Relaxed structures: In0.1875Ga0.8125As0.1875Sb0.8125/In0.1875Al0.8125As on InP(001)

Each layer is strained to the substrate's lattice, and an alloy is one quasirandom cell.

A superlattice of the two layers (Al20As28Ga19In9Sb20), relaxed in r2SCAN:
96
Lattice="8.3226 0 0 0 8.3226 0 0 0 35.6977" pbc="T T T"
In 0.049 0.004 0.72
Ga 0.032 4.148 0.697
Ga 4.14 4.122 0.734
Ga 4.116 0.05 0.765
Sb 6.254 4.072 2.233
Sb 6.176 0.13 2.345
Sb 2.083 4.144 2.339
Sb 2.148 0.016 2.512
In 6.179 6.226 3.907
Ga 6.306 2.142 3.989
Ga 2.016 2.151 4.042
Ga 2.141 6.175 3.978
As 8.298 2.21 5.445
Sb 0.057 6.129 5.513
Sb 4.186 2.123 5.551
Sb 4.106 6.217 5.702
In 0.011 0.112 6.992
Ga 8.254 4.065 7.103
Ga 4.151 0.061 7.155
Ga 4.264 4.109 7.234
As 6.279 4.11 8.643
Sb 6.208 0.022 8.737
Sb 2.072 4.108 8.657
Sb 2.115 0.048 8.764
Ga 6.23 6.104 10.118
Ga 6.299 2.193 10.224
Ga 2.117 6.204 10.209
Ga 2.01 2.121 10.321
As 8.305 2.191 11.671
Sb 8.311 6.136 11.685
Sb 4.164 2.114 11.787
Sb 4.194 6.214 11.818
In 8.315 0.101 13.227
Ga 0.023 4.057 13.256
Ga 4.165 0.04 13.375
Ga 4.146 4.129 13.403
Sb 6.287 4.046 14.857
Sb 2.045 4.12 14.937
Sb 2.111 0.031 15.006
Sb 6.205 0.141 14.973
Ga 2.079 6.214 16.499
In 6.231 6.218 16.512
Ga 2.007 2.105 16.62
Ga 6.318 2.139 16.641
Sb 4.157 2.102 18.136
As 0.006 2.181 18.08
Sb 0.087 6.149 18.148
Sb 4.064 6.228 18.191
Al 4.141 0.02 19.741
In 0.013 0.102 19.685
Al 0.018 4.047 19.701
Al 4.139 4.144 19.769
As 2.076 4.12 21.131
As 6.242 4.136 21.088
As 2.173 0.027 21.198
As 6.144 0.011 21.16
Al 2.127 2.086 22.543
Al 6.188 2.087 22.503
Al 2.107 6.226 22.479
Al 6.21 6.224 22.467
As 8.317 6.241 23.741
As 8.31 2.076 23.758
As 4.162 6.227 23.906
As 4.167 2.086 23.957
Al 4.162 4.167 25.309
In 8.317 4.162 25.322
Al 4.162 8.31 25.316
In 8.317 8.316 25.323
As 2.192 4.163 26.774
As 6.125 4.164 26.777
As 2.179 8.318 26.793
As 6.139 8.317 26.796
Al 2.129 2.09 28.13
Al 6.19 2.09 28.128
Al 2.128 6.23 28.132
Al 6.192 6.23 28.13
As 8.319 2.174 29.407
As 8.318 6.146 29.4
As 4.162 2.07 29.557
As 4.163 6.251 29.551
Al 4.165 4.165 30.887
Al 8.316 4.166 30.871
Al 4.164 8.318 30.931
In 8.315 8.316 30.884
As 2.091 4.174 32.231
As 6.228 4.167 32.261
As 2.166 8.311 32.36
As 6.152 8.317 32.383
Al 2.101 2.116 33.612
Al 6.216 2.112 33.664
Al 2.115 6.207 33.664
Al 6.206 6.211 33.687
As 0.025 2.169 34.928
As 4.128 2.093 35.019
As 0.01 6.146 34.957
As 4.149 6.237 35.103
